Relaxed crystal structures

RbBeF3 (P212121), relaxed in PBE:
{"group": "P2_12_12_1", "cell": {"a": 4.699, "b": 5.806, "c": 12.831}, "sites": [["Rb", "4a", 0.265, 0.1862, 0.8579], ["Be", "4a", 0.1844, 0.2039, 0.5688], ["F", "4a", 0.8528, 0.2246, 0.5357], ["F", "4a", 0.2428, -0.049, 0.5943], ["F", "4a", 0.2424, 0.376, 0.6563]]}

KBeF3 (P212121), relaxed in PBE:
{"group": "P2_12_12_1", "cell": {"a": 4.566, "b": 5.566, "c": 12.364}, "sites": [["K", "4a", 0.2703, 0.1832, 0.8593], ["Be", "4a", 0.1765, 0.1976, 0.5705], ["F", "4a", 0.8336, 0.2213, 0.5405], ["F", "4a", 0.2388, -0.0682, 0.5912], ["F", "4a", 0.2447, 0.3712, 0.6624]]}

LiBeF3 (C2221), relaxed in PBE:
{"group": "C222_1", "cell": {"a": 4.892, "b": 11.129, "c": 4.319}, "sites": [["Li", "4b", 0, 0.246, 0.25], ["Be", "4b", 0, 0.5823, 0.25], ["F", "4a", 0.6463, 0, 0], ["F", "8c", 0.2015, 0.335, 0.5719]]}

LiBeF3 (P212121), relaxed in PBE:
{"group": "P2_12_12_1", "cell": {"a": 4.695, "b": 5.47, "c": 9.462}, "sites": [["Li", "4a", 0.31, 0.8263, 0.4037], ["Be", "4a", 0.8017, 0.1599, 0.4244], ["F", "4a", 0.1365, 0.1541, 0.4686], ["F", "4a", 0.6868, 0.9001, 0.4571], ["F", "4a", 0.763, 0.2443, 0.2754]]}

Be(HF2)F (P212121), relaxed in PBE:
{"group": "P2_12_12_1", "cell": {"a": 4.831, "b": 6.242, "c": 9.103}, "sites": [["H", "4a", 0.0819, 0.3421, 0.8233], ["Be", "4a", 0.1185, 0.171, 0.5812], ["F", "4a", 0.862, 0.3041, 0.5299], ["F", "4a", 0.2121, 0.2534, 0.736], ["F", "4a", 1.0424, -0.0737, 0.5884]]}

Be(HF2)F (Pnma), relaxed in PBE:
{"group": "Pnma", "cell": {"a": 4.971, "b": 5.203, "c": 7.433}, "sites": [["Be", "4c", 0.0058, 0.25, 0.1237], ["H", "4c", 0.1617, 0.25, 0.7217], ["F", "4a", 0, 0, 0], ["F", "4c", 0.262, 0.25, 0.2444], ["F", "4c", 0.4915, 0.25, 0.8368]]}

Be(HF2)F (P212121), relaxed in PBE:
{"group": "P2_12_12_1", "cell": {"a": 4.873, "b": 7.865, "c": 7.733}, "sites": [["H", "4a", 0.0229, 0.3982, 0.8296], ["Be", "4a", 0.9235, 0.199, 0.599], ["F", "4a", 0.7268, 0.2834, 0.4644], ["F", "4a", 0.8926, 0.2887, 0.7797], ["F", "4a", 0.844, 1.0073, 0.6176]]}

Sr(HF2)F (P4/nmm), relaxed in PBE:
{"group": "P4/nmm", "origin": 2, "cell": {"a": 4.228, "c": 7.955}, "sites": [["Sr", "2c", 0.25, 0.25, 0.3197], ["H", "2a", 0.75, 0.25, 0], ["F", "2b", 0.75, 0.25, 0.5], ["F", "4f", 0.75, 0.25, 0.144]]}
